Relaxed structures from a DFT study of the intrinsic stacking fault on (111) in a random zinc-blende Zn0.75Cd0.25Se alloy

They can include metastable forms and reference structures, such as a clean host or a free molecule. Learned potentials proposed many of the starting structures, and made any amorphous part.

The alloy (18 Cd, 72 Se and 54 Zn atoms), relaxed in r2SCAN:
144
Lattice="12.2645 -7.0809 0 0 14.1618 0 0 -2.3603 20.0405" pbc="T T T"
Zn 8.261 -2.394 0.382
Zn 12.227 -2.316 0.398
Zn 10.252 1.143 0.422
Cd 2.023 1.189 0.405
Cd 6.195 1.15 0.387
Zn 12.197 4.627 0.421
Zn 8.224 4.702 0.446
Cd 4.099 4.769 0.449
Zn 2.008 8.294 0.42
Zn 4.066 11.704 0.356
Zn 10.213 -5.905 0.481
Zn 6.11 8.269 0.464
Se 4.073 -2.503 2.798
Se 8.317 -2.294 2.828
Se 10.368 -5.978 2.939
Se 10.175 1.167 2.9
Se 12.124 4.591 2.881
Se 8.159 4.698 2.915
Se 0 4.76 2.871
Se 1.994 8.244 2.911
Se 6.024 8.163 2.912
Se 2.07 1.366 3.026
Se 6.111 1.363 3.017
Se 4.069 4.766 3.086
Cd 1.988 -1.178 3.69
Zn 10.272 -1.149 3.736
Zn 12.207 2.283 3.723
Zn 10.186 5.843 3.724
Zn 1.994 5.915 3.748
Zn 4.047 9.379 3.705
Cd 8.185 -4.748 3.771
Cd 6.128 -1.162 3.758
Zn 8.204 2.39 3.799
Zn 0.001 2.454 3.761
Zn 6.155 5.868 3.772
Zn 4.086 2.45 3.878
Se 12.22 -4.552 6.222
Se 10.181 -1.177 6.213
Se 12.159 2.263 6.189
Se 6.277 5.843 6.227
Se 10.147 5.799 6.195
Se 1.91 5.858 6.208
Se 4.246 9.506 6.157
Se 2.163 -1.102 6.299
Se 8.174 2.341 6.278
Se 4.069 2.397 6.329
Se 8.195 -4.696 6.41
Se 6.149 -1.124 6.394
Zn 6.141 3.527 7.039
Cd 12.227 -7.027 7.106
Zn 6.176 -3.467 7.128
Zn 10.207 -3.469 7.122
Zn 8.21 0.011 7.082
Zn 12.194 -0.045 7.065
Zn 10.211 3.486 7.08
Zn 2.012 3.559 7.099
Cd 4.093 7.045 7.081
Zn 8.235 7.081 7.075
Cd 2.041 10.574 7.115
Zn 4.124 0.062 7.15
Se 8.31 -0.031 9.54
Se 6.002 3.605 9.48
Se 0.026 7.031 9.54
Se 8.334 7.174 9.525
Se 10.249 -3.493 9.595
Se 6.131 -3.34 9.582
Se 3.947 -0.037 9.598
Se 10.401 3.445 9.557
Se 1.978 3.506 9.579
Se 0.008 -0.009 9.736
Se 3.949 7.02 9.717
Se 2.075 10.593 9.747
Zn 10.298 -5.813 10.422
Zn 8.229 -2.328 10.429
Zn 10.305 1.109 10.382
Zn 0.006 4.728 10.439
Zn 3.987 4.659 10.408
Cd 8.22 4.688 10.379
Cd 6.136 8.325 10.415
Zn 4.072 -2.324 10.48
Zn 2.016 1.196 10.477
Cd 6.132 1.157 10.454
Zn 1.956 8.246 10.468
Zn 0.062 11.8 10.488
Se 10.201 0.985 12.848
Se 10.376 -5.78 12.878
Se 8.215 -2.369 12.915
Se 4.051 4.559 12.871
Se 0.034 4.728 12.926
Se 1.841 8.339 12.917
Se 4.095 -2.317 12.953
Se 2.103 1.201 12.952
Se 8.016 4.637 12.999
Se 6.099 8.439 13.038
Se 0.099 11.904 12.954
Se 6.14 1.11 13.093
Zn 0.066 0.084 13.741
Cd 10.243 3.454 13.743
Cd 3.982 7.049 13.745
Zn 10.268 -3.489 13.774
Zn 6.15 -3.403 13.779
Zn 8.191 -0.066 13.797
Zn 4.074 -0.009 13.835
Zn 12.215 -0.044 13.802
Zn 2.018 3.524 13.779
Zn 6.032 3.455 13.817
Cd 8.247 7.136 13.783
Zn 2.076 10.65 13.754
Se 6.184 -3.356 16.235
Se 0.024 0.13 16.21
Se 2.195 10.516 16.216
Se 10.251 -3.509 16.26
Se 4.049 -0.002 16.315
Se 8.18 -0.007 16.273
Se 12.242 -0.034 16.285
Se 5.95 3.483 16.272
Se 1.999 3.568 16.257
Se 10.225 3.347 16.357
Se 3.969 7.009 16.377
Se 8.342 7.142 16.397
Zn 4.109 -2.354 17.071
Zn 12.259 -2.355 17.125
Zn 8.246 -2.328 17.087
Zn 2.04 1.244 17.051
Zn 6.12 1.151 17.05
Zn 3.994 4.695 17.149
Zn 1.984 8.221 17.138
Cd 6.12 8.328 17.136
Cd 0.069 11.806 17.1
Zn 10.317 -5.819 17.158
Zn 10.213 1.059 17.167
Cd 8.122 4.654 17.21
Se 4.092 -2.52 19.521
Se 8.339 -2.461 19.543
Se 1.934 1.277 19.5
Se 6.252 1.254 19.503
Se 10.269 -5.942 19.631
Se 10.194 1.104 19.633
Se 0.013 4.736 19.612
Se 4.063 4.886 19.599
Se 1.982 8.256 19.613
Se 12.13 4.603 19.723
Se 8.159 4.72 19.843
Se 6.181 8.253 19.774

The alloy (18 Cd, 72 Se and 54 Zn atoms), relaxed in r2SCAN:
144
Lattice="12.2645 -7.0809 0 0 14.1618 0 2.0441 1.1802 20.0475" pbc="T T T"
Zn 8.265 -2.392 0.391
Zn 12.216 -2.322 0.397
Cd 6.192 1.146 0.387
Zn 10.25 1.145 0.412
Cd 2.028 1.173 0.409
Zn 12.197 4.625 0.413
Zn 8.232 4.703 0.435
Cd 4.093 4.773 0.441
Zn 2.011 8.285 0.413
Zn 4.067 11.707 0.359
Zn 6.11 8.262 0.459
Zn 10.216 8.26 0.485
Se 8.317 -2.294 2.836
Se 4.07 11.664 2.802
Se 12.256 -2.33 2.873
Se 10.17 1.163 2.891
Se 12.125 4.588 2.871
Se 8.164 4.699 2.903
Se 1.994 8.239 2.903
Se 6.025 8.159 2.906
Se 10.368 8.188 2.941
Se 2.07 1.36 3.032
Se 6.106 1.353 3.016
Se 4.061 4.763 3.078
Zn 10.273 -1.15 3.747
Zn 12.204 2.278 3.706
Zn 10.192 5.845 3.715
Zn 1.985 5.911 3.743
Zn 4.047 9.379 3.692
Cd 1.981 12.98 3.706
Zn 12.268 -4.633 3.778
Cd 6.128 -1.168 3.774
Zn 8.197 2.39 3.782
Zn 6.152 5.858 3.75
Cd 8.182 9.413 3.775
Zn 4.087 2.45 3.878
Se 4.25 9.514 6.142
Se 12.23 -4.56 6.244
Se 10.188 -1.178 6.227
Se 12.149 2.268 6.17
Se 6.272 5.84 6.201
Se 10.162 5.811 6.182
Se 1.896 5.861 6.202
Se 8.162 2.348 6.258
Se 4.081 2.403 6.33
Se 2.154 13.064 6.316
Se 6.159 -1.128 6.411
Se 8.198 9.47 6.414
Zn 10.194 3.493 7.043
Cd 4.088 7.046 7.039
Zn 8.229 7.072 7.033
Zn 10.215 -3.475 7.142
Zn 8.222 0.028 7.077
Zn 12.193 -0.024 7.078
Zn 4.128 0.065 7.14
Zn 6.145 3.542 7.057
Zn 2.027 3.566 7.1
Cd 2.036 10.564 7.094
Zn 6.174 10.686 7.147
Cd 12.225 7.134 7.167
Se 8.33 0.009 9.534
Se 10.361 3.454 9.51
Se 6.019 3.639 9.505
Se 8.306 7.138 9.472
Se 10.253 -3.506 9.621
Se 3.952 -0.029 9.585
Se 12.292 -0.009 9.558
Se 2.017 3.526 9.578
Se 6.115 10.798 9.606
Se 3.943 7.02 9.67
Se 2.054 10.565 9.724
Se 12.263 7.062 9.808
Zn 8.219 -2.293 10.374
Zn 12.299 -2.329 10.387
Cd 6.135 1.176 10.433
Zn 10.313 1.162 10.424
Cd 6.131 8.28 10.407
Zn 10.224 8.306 10.422
Zn 4.027 11.836 10.444
Zn 2.032 1.218 10.47
Zn 4.015 4.701 10.455
Cd 8.234 4.7 10.462
Zn 12.289 4.657 10.458
Zn 1.994 8.235 10.509
Se 8.147 -2.176 12.834
Se 12.434 -2.252 12.851
Se 10.267 1.167 12.911
Se 2.16 1.297 12.938
Se 12.228 4.523 12.911
Se 4.147 4.723 12.938
Se 10.038 8.201 12.871
Se 3.905 11.898 12.903
Se 6.101 8.125 13.031
Se 2.067 8.255 12.98
Se 6.142 1.22 13.07
Se 8.185 4.651 13.099
Cd 10.265 -3.473 13.711
Cd 12.262 7.041 13.683
Zn 4.106 0.026 13.788
Zn 12.301 0.03 13.784
Zn 8.216 0.095 13.758
Zn 10.22 3.46 13.827
Zn 2.113 3.622 13.752
Zn 4.052 7.037 13.806
Zn 8.114 7.001 13.832
Zn 2.012 10.585 13.804
Cd 6.066 10.657 13.76
Zn 6.117 3.546 13.867
Se 4.224 -0.107 16.243
Se 8.235 0.151 16.221
Se 2.067 3.668 16.217
Se 10.378 -3.48 16.333
Se 12.293 0.022 16.268
Se 6.097 3.544 16.343
Se 10.218 3.517 16.295
Se 12.26 6.89 16.311
Se 8.026 7.02 16.285
Se 4.043 7.095 16.283
Se 2.032 10.586 16.291
Se 6.027 10.565 16.387
Zn 12.346 -2.29 17.148
Cd 2.089 1.18 17.103
Zn 6.163 1.175 17.059
Zn 10.283 1.191 17.093
Zn 12.26 4.606 17.148
Zn 8.171 4.691 17.073
Zn 4.079 4.775 17.079
Zn 6.053 8.234 17.129
Zn 2.037 8.261 17.131
Cd 8.183 -2.306 17.169
Cd 10.188 8.211 17.214
Zn 4.033 11.759 17.155
Se 6.14 1.016 19.515
Se 10.379 1.076 19.549
Se 3.971 4.807 19.522
Se 8.296 4.794 19.521
Se 12.304 -2.407 19.624
Se 12.241 4.647 19.621
Se 2.054 8.271 19.618
Se 6.111 8.426 19.588
Se 4.03 11.792 19.625
Se 14.171 8.143 19.727
Se 8.23 -2.37 19.796
Se 10.21 8.266 19.843

The alloy (18 Cd, 72 Se and 54 Zn atoms), relaxed in r2SCAN:
144
Lattice="12.2645 -7.0809 0 0 14.1618 0 -2.0441 1.1802 20.0424" pbc="T T T"
Zn 8.263 -2.393 0.388
Cd 6.193 1.146 0.382
Zn 10.248 1.14 0.421
Cd 2.027 1.187 0.415
Zn 12.197 4.625 0.418
Zn 8.224 4.705 0.435
Zn -0.038 4.756 0.394
Zn 2.016 8.294 0.416
Zn 4.066 11.712 0.36
Cd 4.085 4.781 0.451
Zn 6.108 8.263 0.467
Zn 10.208 8.252 0.479
Se 8.318 -2.298 2.834
Se 4.076 11.665 2.803
Se 10.368 -5.977 2.937
Se 10.175 1.164 2.898
Se 8.162 4.698 2.904
Se -0.001 4.754 2.868
Se 2.002 8.243 2.907
Se 6.022 8.162 2.915
Se -0.139 11.669 2.878
Se 2.073 1.358 3.035
Se 6.107 1.355 3.013
Se 4.067 4.77 3.087
Zn 10.274 -1.151 3.738
Zn 10.186 5.845 3.717
Zn 1.987 5.914 3.746
Zn -0.052 9.36 3.714
Zn 4.047 9.387 3.71
Cd 1.986 12.975 3.706
Cd 6.134 -1.164 3.775
Zn 8.198 2.389 3.784
Zn 0.005 2.451 3.764
Zn 6.161 5.864 3.765
Cd 8.184 9.41 3.776
Zn 4.088 2.454 3.875
Se 10.181 -1.178 6.216
Se -0.033 2.531 6.224
Se 6.29 5.846 6.219
Se 10.149 5.808 6.185
Se 1.893 5.862 6.205
Se -0.1 9.343 6.179
Se 4.239 9.524 6.164
Se 2.162 -1.111 6.315
Se 8.16 2.347 6.261
Se 4.071 2.409 6.326
Se 8.196 -4.697 6.416
Se 6.155 -1.123 6.412
Zn 10.203 3.484 7.03
Cd 4.093 7.042 7.025
Zn 6.179 -3.471 7.149
Zn 10.215 -3.475 7.12
Zn 8.219 0.026 7.08
Cd -0.038 0.058 7.111
Zn 4.124 0.074 7.136
Zn 6.138 3.54 7.051
Zn 2.019 3.569 7.11
Zn -0.081 7.045 7.08
Zn 8.241 7.083 7.087
Cd 2.031 10.568 7.156
Se 8.334 0.002 9.539
Se 10.387 3.441 9.493
Se 6.002 3.627 9.496
Se 8.336 7.167 9.541
Se 10.266 -3.505 9.591
Se 6.14 -3.352 9.607
Se 3.948 -0.007 9.579
Se 1.998 3.523 9.593
Se 0.009 7.044 9.559
Se 0.002 -0.003 9.743
Se 3.949 7.001 9.654
Se 2.048 10.582 9.793
Zn 4.062 -2.297 10.434
Zn 8.259 -2.302 10.38
Cd 6.143 1.17 10.44
Zn 10.311 1.158 10.432
Zn 0.015 4.733 10.437
Cd 8.242 4.674 10.388
Cd 6.112 8.292 10.406
Zn 10.292 -5.818 10.458
Zn 2.01 1.21 10.472
Zn 4 4.684 10.462
Zn 1.983 8.201 10.463
Zn -0.006 11.796 10.461
Se 8.344 -2.248 12.847
Se 10.321 -5.779 12.927
Se 4.062 -2.179 12.885
Se 2.052 1.22 12.946
Se 10.263 1.182 12.922
Se 4.087 4.637 12.948
Se 0.058 4.737 12.921
Se 1.998 8.11 12.914
Se -0.204 11.885 12.911
Se 8.15 4.512 13.009
Se 5.978 8.181 13.028
Se 6.178 1.162 13.075
Zn 10.291 -3.453 13.737
Zn 0.026 0.037 13.74
Cd 1.964 10.623 13.723
Cd 6.189 -3.461 13.751
Zn 8.255 0.029 13.801
Zn 4.085 0.097 13.783
Zn 2.04 3.539 13.798
Zn 6.094 3.489 13.846
Zn 10.199 3.476 13.842
Zn 3.989 6.963 13.78
Cd 8.217 7.021 13.766
Zn -0.031 7.05 13.782
Se 10.244 -3.413 16.206
Se 4.123 0.153 16.239
Se 3.907 7.004 16.244
Se 0.142 14.056 16.205
Se 8.218 0.023 16.282
Se 2.008 3.537 16.286
Se 6.109 3.536 16.31
Se 10.209 3.497 16.315
Se -0.046 7.098 16.259
Se 6.29 -3.471 16.369
Se 8.184 6.895 16.38
Se 1.933 10.551 16.359
Zn 0.001 4.773 17.046
Cd 10.294 -5.892 17.112
Zn 2.057 1.185 17.057
Zn 6.188 1.196 17.077
Zn 10.224 1.174 17.147
Zn 4.055 4.693 17.075
Zn 1.958 8.23 17.122
Zn -0.046 11.762 17.142
Cd 4.074 -2.311 17.165
Zn 8.269 -2.289 17.161
Zn 8.166 4.599 17.165
Cd 6.064 8.201 17.19
Se 2.044 1.024 19.511
Se 6.292 1.075 19.54
Se -0.11 4.81 19.497
Se 4.194 4.798 19.519
Se 8.221 -2.408 19.631
Se 10.237 1.191 19.627
Se 8.149 4.642 19.635
Se 2.022 8.43 19.58
Se -0.056 11.798 19.615
Se 10.088 8.145 19.733
Se 4.137 -2.369 19.793
Se 6.111 8.263 19.828

The alloy (18 Cd, 72 Se and 54 Zn atoms), relaxed in r2SCAN:
144
Lattice="12.2645 -7.0809 0 0 14.1618 0 2.0441 1.1802 20.0468" pbc="T T T"
Zn 8.258 -2.388 0.38
Zn 12.186 -2.334 0.391
Cd 6.184 1.147 0.402
Cd 2.004 1.17 0.391
Zn 10.238 1.153 0.423
Zn 12.207 4.622 0.418
Zn 8.23 4.702 0.425
Zn 2 8.285 0.424
Zn 6.119 8.266 0.449
Zn 4.076 11.709 0.359
Cd 4.066 4.774 0.468
Zn 10.218 8.263 0.481
Se 8.316 -2.295 2.825
Se 4.084 11.659 2.799
Se 12.249 -2.331 2.867
Se 10.167 1.174 2.9
Se 12.133 4.59 2.874
Se 8.165 4.701 2.898
Se 1.992 8.241 2.915
Se 6.031 8.161 2.897
Se 10.377 8.188 2.934
Se 2.068 1.361 3.018
Se 6.106 1.356 3.031
Se 4.059 4.768 3.101
Zn 10.268 -1.145 3.736
Zn 12.206 2.283 3.719
Zn 10.192 5.845 3.707
Zn 1.975 5.91 3.75
Zn 4.054 9.376 3.693
Cd 1.996 12.981 3.692
Zn 12.272 -4.63 3.776
Cd 6.135 -1.167 3.78
Zn 8.196 2.398 3.797
Zn 6.16 5.865 3.755
Cd 8.189 9.412 3.763
Zn 4.079 2.449 3.881
Se 4.258 9.508 6.143
Se 12.226 -4.555 6.238
Se 10.176 -1.173 6.213
Se 12.155 2.268 6.184
Se 6.282 5.845 6.209
Se 10.161 5.806 6.175
Se 1.885 5.854 6.211
Se 4.067 2.404 6.335
Se 8.162 2.354 6.276
Se 2.171 13.053 6.301
Se 6.157 -1.125 6.417
Se 8.201 9.464 6.401
Cd 4.085 7.037 7.031
Zn 10.206 -3.467 7.123
Zn 8.218 0.029 7.085
Zn 12.178 -0.031 7.077
Zn 4.125 0.069 7.148
Zn 6.134 3.544 7.055
Zn 10.203 3.497 7.057
Zn 2.015 3.562 7.124
Zn 8.244 7.076 7.051
Cd 12.238 7.128 7.12
Cd 2.049 10.56 7.105
Zn 6.186 10.686 7.139
Se 8.33 0.008 9.543
Se 10.388 3.473 9.528
Se 5.994 3.64 9.501
Se 8.351 7.156 9.494
Se 10.24 -3.489 9.596
Se 3.956 -0.022 9.593
Se 12.261 -0.024 9.554
Se 1.993 3.513 9.61
Se 6.148 10.791 9.598
Se 3.936 7.009 9.662
Se 2.096 10.564 9.736
Se 12.291 7.055 9.753
Zn 8.226 -2.29 10.41
Zn 12.268 -2.34 10.409
Cd 6.143 1.18 10.432
Zn 10.301 1.179 10.426
Cd 8.222 4.696 10.417
Zn 12.337 4.68 10.449
Cd 6.132 8.267 10.369
Zn 10.301 8.337 10.392
Zn 4.083 11.841 10.432
Zn 2.022 1.195 10.498
Zn 3.988 4.696 10.463
Zn 1.968 8.217 10.461
Se 10.358 8.345 12.837
Se 12.255 -2.327 12.88
Se 8.178 -2.157 12.883
Se 10.211 1.228 12.91
Se 12.408 4.614 12.899
Se 4.033 4.693 12.944
Se 1.902 8.151 12.909
Se 4.127 11.928 12.886
Se 2.079 1.192 12.977
Se 8.057 4.626 13.043
Se 6.12 8.089 12.982
Se 6.133 1.23 13.065
Zn 12.326 -4.647 13.697
Zn 10.264 -1.109 13.716
Cd 8.189 9.512 13.739
Zn 2.074 12.979 13.741
Zn 6.118 -1.107 13.773
Zn 12.249 2.317 13.781
Zn 4.089 2.384 13.803
Zn 6.057 5.807 13.845
Zn 2.008 5.859 13.771
Cd 10.264 5.88 13.754
Cd 4.02 9.447 13.789
Zn 8.19 2.318 13.85
Se 12.258 -4.564 16.156
Se 5.974 -1.138 16.234
Se 10.341 -1.109 16.192
Se 2.01 12.816 16.214
Se 8.216 2.317 16.323
Se 12.292 2.317 16.259
Se 4.206 2.457 16.263
Se 2.064 5.933 16.252
Se 6.14 5.891 16.32
Se 8.042 9.371 16.348
Se 10.255 5.748 16.376
Se 4.046 9.418 16.427
Cd 8.173 -2.294 17.135
Zn 12.314 -2.299 17.095
Cd 2.058 1.152 17.068
Zn 6.149 1.172 17.063
Zn 10.279 1.179 17.088
Zn 12.28 4.611 17.141
Zn 8.17 4.678 17.1
Zn 4.081 4.778 17.076
Zn 2.018 8.241 17.159
Zn 6.059 8.223 17.164
Cd 10.249 8.247 17.205
Zn 4.038 11.771 17.151
Se 6.132 1.02 19.524
Se 3.953 4.812 19.523
Se 12.279 -2.416 19.586
Se 10.373 1.083 19.551
Se 12.251 4.651 19.618
Se 8.271 4.8 19.55
Se 2.036 8.265 19.643
Se 6.106 8.43 19.617
Se 4.042 11.793 19.627
Se 14.153 8.128 19.698
Se 8.231 -2.366 19.768
Se 10.221 8.268 19.835

The alloy (18 Cd, 72 Se and 54 Zn atoms), relaxed in r2SCAN:
144
Lattice="12.2645 -7.0809 0 0 14.1618 0 -2.0441 1.1802 20.0433" pbc="T T T"
Zn 8.246 -2.375 0.393
Zn 12.209 -2.318 0.398
Cd 2.028 1.192 0.41
Cd 6.176 1.16 0.391
Zn 10.238 1.152 0.415
Zn 12.211 4.609 0.407
Zn 8.214 4.709 0.445
Cd 4.063 4.782 0.448
Zn 2.008 8.281 0.436
Zn 6.109 8.261 0.433
Zn 4.078 11.705 0.361
Zn 10.21 8.265 0.483
Se 8.307 -2.29 2.836
Se 4.079 11.662 2.801
Se 10.364 -5.972 2.941
Se 10.17 1.17 2.896
Se 8.158 4.703 2.909
Se -0.008 4.754 2.872
Se 1.995 8.238 2.92
Se 6.023 8.161 2.887
Se -0.136 11.662 2.87
Se 2.069 1.364 3.032
Se 6.102 1.362 3.023
Se 4.059 4.77 3.086
Zn 10.268 -1.147 3.735
Zn 10.193 5.844 3.706
Zn -0.058 9.36 3.722
Zn 4.053 9.379 3.696
Cd 1.985 12.978 3.691
Cd 6.125 -1.159 3.782
Zn 8.197 2.394 3.791
Zn 0 2.451 3.773
Zn 1.982 5.91 3.757
Zn 6.152 5.87 3.758
Cd 8.175 9.414 3.766
Zn 4.081 2.456 3.884
Se 4.257 9.506 6.147
Se 10.178 -1.176 6.213
Se -0.037 2.524 6.236
Se 6.282 5.849 6.212
Se 10.162 5.804 6.174
Se 1.894 5.857 6.217
Se -0.1 9.344 6.187
Se 2.17 -1.111 6.302
Se 4.067 2.405 6.335
Se 8.165 2.356 6.269
Se 8.198 -4.694 6.404
Se 6.157 -1.126 6.418
Zn 6.134 3.544 7.049
Zn 10.21 3.491 7.05
Zn 8.248 7.08 7.05
Zn 6.18 -3.476 7.145
Zn 10.21 -3.471 7.124
Cd -0.028 0.046 7.121
Zn 8.219 0.032 7.077
Zn 4.126 0.067 7.145
Zn 2.013 3.565 7.122
Zn -0.085 7.043 7.078
Cd 4.091 7.04 7.052
Cd 2.054 10.563 7.121
Se 8.323 0.014 9.534
Se 10.401 3.461 9.519
Se 5.989 3.639 9.493
Se 8.357 7.162 9.495
Se 10.244 -3.498 9.597
Se 6.138 -3.374 9.606
Se 3.955 -0.023 9.59
Se 1.982 3.519 9.606
Se -0.007 7.044 9.555
Se 3.942 7.01 9.684
Se 2.104 10.564 9.754
Se 0.023 14.13 9.754
Zn 10.306 -5.829 10.416
Zn 8.227 -2.29 10.375
Cd 6.136 1.184 10.435
Zn 10.3 1.169 10.424
Zn -0.006 4.735 10.438
Cd 8.232 4.69 10.373
Cd 6.145 8.266 10.393
Zn 4.086 -2.309 10.465
Zn 2.02 1.2 10.475
Zn 3.982 4.687 10.463
Zn 1.957 8.209 10.46
Zn 0.074 11.757 10.456
Se 8.188 -2.155 12.836
Se 10.374 -5.825 12.866
Se 4.135 -2.202 12.928
Se 2.08 1.204 12.944
Se 10.21 1.213 12.908
Se -0.023 4.744 12.917
Se 4.023 4.67 12.945
Se 1.879 8.135 12.905
Se 0.145 11.691 12.908
Se 8.078 4.609 12.993
Se 6.154 8.079 13.01
Se 6.126 1.238 13.069
Cd 8.212 -4.621 13.743
Zn 2.052 -1.143 13.739
Zn 10.235 -1.114 13.744
Zn 0.085 2.419 13.734
Cd 4.016 9.437 13.707
Zn 6.174 -1.098 13.776
Zn 8.194 2.316 13.829
Zn 4.075 2.362 13.832
Zn 2.01 5.849 13.784
Zn 6.072 5.759 13.789
Cd 10.257 5.861 13.768
Zn -0.031 9.395 13.79
Se 6.255 -1.118 16.239
Se 10.243 -1.138 16.233
Se 0.135 2.467 16.207
Se 6.143 5.715 16.246
Se 1.875 13.037 16.205
Se 4.109 2.327 16.307
Se 8.22 2.311 16.296
Se 2.062 5.904 16.266
Se -0.036 9.417 16.269
Se 3.94 9.374 16.328
Se 8.172 -4.56 16.357
Se 10.18 5.748 16.393
Zn 0.006 4.786 17.033
Cd 10.292 -5.893 17.142
Cd 4.063 -2.294 17.127
Zn 2.055 1.178 17.055
Zn 6.18 1.186 17.08
Zn 10.234 1.167 17.14
Zn 4.075 4.686 17.074
Zn 1.951 8.234 17.118
Zn -0.028 11.735 17.141
Zn 8.238 -2.264 17.16
Zn 8.146 4.608 17.157
Cd 6.115 8.184 17.185
Se 2.041 1.018 19.513
Se 6.277 1.091 19.548
Se -0.132 4.815 19.489
Se 4.183 4.811 19.524
Se 8.197 -2.392 19.635
Se 10.227 1.196 19.626
Se 8.137 4.657 19.629
Se 2.007 8.432 19.579
Se -0.034 11.775 19.619
Se 4.141 -2.367 19.761
Se 10.085 8.137 19.759
Se 6.124 8.261 19.823

The alloy (18 Cd, 72 Se and 54 Zn atoms), relaxed in r2SCAN:
144
Lattice="12.2645 -7.0809 0 0 14.1618 0 0 -2.3603 20.0429" pbc="T T T"
Zn 4.071 11.707 0.343
Zn 8.249 -2.37 0.388
Zn 12.214 -2.307 0.404
Cd 2.009 1.196 0.414
Cd 6.185 1.19 0.421
Zn 10.254 1.172 0.422
Zn 12.205 4.617 0.418
Zn 8.226 4.713 0.424
Cd 4.076 4.796 0.431
Zn 2.002 8.285 0.425
Zn 10.216 -5.909 0.476
Zn 6.113 8.262 0.454
Se 4.077 -2.502 2.789
Se 8.307 -2.286 2.835
Se 10.369 -5.978 2.933
Se 12.258 -2.321 2.876
Se 10.178 1.18 2.9
Se 12.129 4.586 2.875
Se 8.165 4.702 2.895
Se 1.996 8.239 2.912
Se 6.026 8.157 2.9
Se 2.066 1.366 3.036
Se 6.108 1.368 3.047
Se 4.062 4.771 3.073
Cd 1.991 -1.182 3.69
Zn 10.267 -1.14 3.732
Zn 12.214 2.283 3.728
Zn 10.192 5.843 3.711
Zn 4.052 9.381 3.694
Cd 8.184 -4.747 3.758
Zn 12.262 -4.627 3.772
Cd 6.121 -1.162 3.778
Zn 8.206 2.403 3.801
Zn 1.987 5.912 3.753
Zn 6.157 5.861 3.754
Zn 4.078 2.462 3.884
Se 4.253 9.512 6.145
Se 12.221 -4.557 6.234
Se 10.177 -1.169 6.209
Se 12.165 2.267 6.193
Se 6.282 5.842 6.208
Se 10.16 5.804 6.179
Se 1.898 5.859 6.212
Se 2.171 -1.11 6.3
Se 4.067 2.41 6.336
Se 8.171 2.359 6.28
Se 8.198 -4.697 6.398
Se 6.154 -1.124 6.415
Cd 4.095 7.043 7.042
Zn 8.241 7.077 7.05
Cd 12.239 -7.036 7.12
Zn 6.183 -3.476 7.136
Zn 10.204 -3.463 7.114
Zn 8.215 0.03 7.079
Zn 12.183 -0.038 7.074
Zn 4.123 0.072 7.145
Zn 6.137 3.54 7.057
Zn 10.214 3.496 7.067
Zn 2.009 3.564 7.114
Cd 2.052 10.567 7.129
Se 8.319 0.005 9.537
Se 10.405 3.463 9.54
Se 5.996 3.627 9.503
Se 8.347 7.152 9.494
Se 10.236 -3.489 9.585
Se 6.143 -3.376 9.597
Se 3.946 -0.025 9.59
Se 1.977 3.51 9.597
Se 0.001 7.036 9.55
Se 3.956 7.006 9.674
Se 0.022 -0.043 9.753
Se 2.1 10.559 9.762
Zn 10.302 -5.823 10.372
Zn 12.257 -2.355 10.431
Zn 4.089 -2.316 10.445
Zn 8.22 -2.294 10.396
Cd 6.129 1.167 10.445
Zn 10.303 1.158 10.408
Zn 3.978 4.679 10.441
Cd 8.231 4.685 10.402
Cd 6.147 8.274 10.406
Zn 2.01 1.198 10.484
Zn 1.971 8.198 10.451
Zn 0.08 11.755 10.495
Se 10.367 -5.806 12.811
Se 12.237 -2.355 12.911
Se 4.146 -2.22 12.902
Se 8.175 -2.169 12.865
Se 10.209 1.187 12.885
Se 4.008 4.664 12.918
Se 1.898 8.119 12.896
Se 2.061 1.21 12.956
Se 8.071 4.607 13.028
Se 6.151 8.102 13.024
Se 0.161 11.694 12.958
Se 6.105 1.21 13.081
Zn 10.241 -1.138 13.743
Cd 10.257 5.903 13.733
Cd 4.004 9.443 13.744
Cd 8.235 -4.638 13.781
Zn 2.107 -1.135 13.75
Zn 6.152 -1.124 13.818
Zn 8.19 2.283 13.794
Zn 12.237 2.276 13.759
Zn 0.05 2.408 13.757
Zn 4.062 2.371 13.827
Zn 1.997 5.831 13.778
Zn 6.036 5.771 13.763
Se 10.251 -1.217 16.232
Se 2.177 -1.076 16.223
Se 8.217 2.189 16.246
Se 12.218 2.198 16.225
Se 0.022 2.403 16.243
Se 5.979 5.803 16.207
Se 6.164 -1.219 16.297
Se 4.101 2.369 16.299
Se 2.006 5.875 16.26
Se 10.214 6.067 16.349
Se 8.3 -4.639 16.401
Se 3.906 9.5 16.372
Zn 6.139 1.147 17.048
Zn 2.043 1.245 17.047
Zn 12.262 -2.361 17.114
Zn 4.104 -2.332 17.104
Zn 8.234 -2.31 17.126
Zn 10.221 1.073 17.121
Zn 4.001 4.706 17.112
Zn 1.965 8.193 17.137
Cd 6.105 8.261 17.136
Cd 0.058 11.77 17.096
Zn 10.304 -5.811 17.193
Cd 8.148 4.662 17.172
Se 1.915 1.281 19.501
Se 6.237 1.279 19.505
Se 4.096 -2.496 19.556
Se 8.328 -2.423 19.583
Se 10.197 1.125 19.599
Se 0.002 4.742 19.608
Se 4.058 4.912 19.569
Se 1.987 8.24 19.615
Se 10.253 -5.936 19.66
Se 12.129 4.588 19.723
Se 8.165 4.728 19.81
Se 6.187 8.245 19.773
